Relaxed surfaces of BaPtSb (P63/mmc)

Miller indices refer to the conventional cell with roughly a = 4.6 Å, c = 9.9 Å. A slab's termination, or an adsorbate's site, needn't be the most stable one. Unless it was free, the lattice is the bulk crystal's, which may come from another functional.

A (10-12) slab (10 Ba, 10 Pt and 10 Sb atoms), relaxed in r2SCAN:
30
Lattice="4.5681 0 0 0 12.6901 0 0 0 29.203" pbc="T T F"
Sb 0 7.413 7.926
Pt 2.284 1.265 8.415
Ba 0 3.872 8.5
Ba 2.284 10.121 8.457
Sb 0 0.187 8.723
Pt 2.284 6.614 8.89
Pt 0 11.325 10.836
Sb 2.284 5.025 11.002
Ba 2.284 1.428 11.549
Ba 0 7.763 11.538
Pt 0 4.128 12.017
Sb 2.284 10.58 12
Sb 0 2.544 14.125
Pt 2.284 8.918 14.057
Ba 2.284 5.29 14.601
Ba 0 11.635 14.601
Pt 2.284 1.663 15.146
Sb 0 8.036 15.078
Sb 2.284 0.001 17.203
Pt 0 6.452 17.186
Ba 0 2.818 17.665
Ba 2.284 9.153 17.654
Sb 2.284 5.556 18.201
Pt 0 11.945 18.367
Pt 2.284 3.967 20.313
Sb 0 10.394 20.48
Ba 2.284 0.46 20.746
Ba 0 6.708 20.703
Pt 2.284 9.315 20.788
Sb 0 3.168 21.277

A (11-24) slab (14 Ba, 14 Pt and 14 Sb atoms), relaxed in r2SCAN:
42
Lattice="7.9122 0 0 0 13.4873 0 0 0 25.8812" pbc="T T F"
Sb 1.429 0.481 7.848
Sb 6.483 7.225 7.848
Ba 7.909 3.807 8.012
Ba 0.004 10.55 8.012
Pt 6.848 0.171 8.365
Pt 1.064 6.914 8.365
Sb 2.81 5.37 9.481
Pt 5.413 5.528 9.523
Sb 5.103 12.114 9.481
Pt 2.499 12.272 9.523
Ba 4.08 2.049 9.625
Ba 3.832 8.793 9.625
Pt 1.427 3.89 11.157
Pt 6.485 10.634 11.157
Ba 0.016 0.568 11.284
Sb 6.659 3.985 11.31
Ba 7.897 7.312 11.284
Sb 1.253 10.728 11.31
Sb 2.68 2.379 12.941
Pt 5.311 2.379 12.941
Ba 3.956 5.751 12.941
Pt 2.601 9.123 12.941
Sb 5.232 9.123 12.941
Ba 3.956 12.495 12.941
Sb 6.659 0.774 14.571
Ba 0.016 4.191 14.597
Sb 1.253 7.518 14.571
Ba 7.897 10.934 14.597
Pt 1.427 0.869 14.724
Pt 6.485 7.612 14.724
Ba 4.08 2.71 16.256
Ba 3.832 9.453 16.256
Pt 2.499 5.974 16.358
Sb 5.103 6.132 16.4
Pt 5.413 12.718 16.358
Sb 2.81 12.876 16.4
Pt 6.848 4.588 17.516
Pt 1.064 11.332 17.516
Ba 7.909 0.952 17.869
Ba 0.004 7.696 17.869
Sb 1.429 4.278 18.033
Sb 6.483 11.021 18.033

A (10-13) slab (20 Ba, 20 Pt and 20 Sb atoms), relaxed in r2SCAN:
60
Lattice="9.1362 0 0 2.2841 15.4691 0 0 0 28.4867" pbc="T T F"
Ba 9.144 0.365 8.091
Pt 9.125 3.53 8.473
Sb 2.37 2.649 8.846
Sb 6.751 2.62 8.83
Pt 4.569 3.895 8.815
Ba 2.295 6.294 9.246
Ba 6.852 6.256 9.246
Sb 6.849 9.817 9.419
Sb 2.288 9.887 9.393
Pt 4.551 8.851 10.184
Pt 9.153 8.854 10.161
Pt 2.259 0.62 10.492
Pt 6.876 0.609 10.495
Ba 4.6 12.404 10.573
Ba 9.104 12.403 10.568
Sb 6.85 15.105 11.383
Sb 2.285 15.052 11.469
Ba 9.134 3.192 11.713
Ba 4.567 3.199 11.815
Sb 9.136 6.842 11.893
Sb 4.572 6.858 11.932
Pt 2.283 5.77 12.735
Pt 6.856 5.768 12.743
Ba 2.283 9.413 13.005
Ba 6.855 9.381 13.03
Pt 6.851 13.075 13.096
Pt 2.287 13.017 13.166
Sb 4.595 11.996 14.022
Sb 9.112 11.999 14.018
Ba 2.284 0.146 14.243
Ba 6.852 0.146 14.243
Sb 2.258 3.766 14.465
Sb 6.877 3.763 14.468
Pt 4.565 2.745 15.321
Pt 9.137 2.687 15.39
Ba 4.569 6.349 15.482
Ba 9.133 6.381 15.457
Pt 9.132 9.994 15.743
Pt 4.569 9.992 15.752
Sb 2.28 8.904 16.554
Sb 6.852 8.92 16.594
Ba 2.285 12.563 16.672
Ba 6.855 12.57 16.774
Sb 4.567 0.71 17.018
Sb 9.138 0.657 17.104
Ba 2.252 3.358 17.914
Ba 6.884 3.36 17.919
Pt 4.593 15.142 17.994
Pt 9.112 15.153 17.991
Pt 2.301 6.911 18.303
Pt 6.835 6.908 18.325
Sb 4.564 5.875 19.093
Sb 9.14 5.945 19.068
Ba 4.557 9.468 19.24
Ba 9.136 9.506 19.241
Sb 4.482 13.113 19.641
Pt 2.283 11.867 19.672
Sb 9.237 13.142 19.657
Pt 6.864 12.232 20.013
Ba 6.845 15.397 20.396

A (20-23) slab (14 Ba, 14 Pt and 14 Sb atoms), relaxed in r2SCAN with the first 15 atoms held:
42
Lattice="4.5681 0 0 2.2841 23.1215 0 0 0 27.966" pbc="T T F"
Sb 4.568 16.255 12.144
Ba 2.284 19.06 12.285
Sb 4.568 21.866 12.427
Pt 2.284 9.967 12.993
Ba 4.568 12.772 13.134
Pt 2.284 15.578 13.276
Sb 4.568 3.678 13.842
Ba 2.284 6.484 13.983
Sb 4.568 9.29 14.124
Pt 4.568 20.512 14.69
Ba 4.568 0.196 14.832
Pt 2.284 3.002 14.973
Sb 2.284 14.224 15.539
Ba 4.568 17.029 15.681
Sb 2.284 19.835 15.822
Ba 4.568 3.949 8.335
Pt 2.284 1.609 8.44
Sb 4.568 0.509 8.825
Sb 2.284 18.185 8.768
Ba 4.568 20.927 8.954
Ba 2.284 14.775 9.84
Pt 4.568 17.528 9.835
Pt 4.568 12.167 10.103
Sb 2.284 5.719 10.414
Sb 2.284 11.136 10.617
Ba 4.568 8.47 10.714
Pt 2.284 22.476 11.174
Ba 2.284 2.172 11.523
Pt 4.568 4.98 11.507
Pt 4.568 7.934 16.4
Ba 2.284 10.72 16.658
Pt 4.568 13.551 16.698
Sb 2.284 1.83 17.347
Ba 4.568 4.526 17.309
Sb 2.284 7.258 17.438
Pt 4.568 0.806 17.863
Pt 2.284 18.614 18.149
Ba 4.568 21.346 18.163
Sb 4.568 12.245 18.943
Ba 2.284 15.152 19.005
Sb 4.568 17.934 19.186
Pt 2.284 12.23 20.001
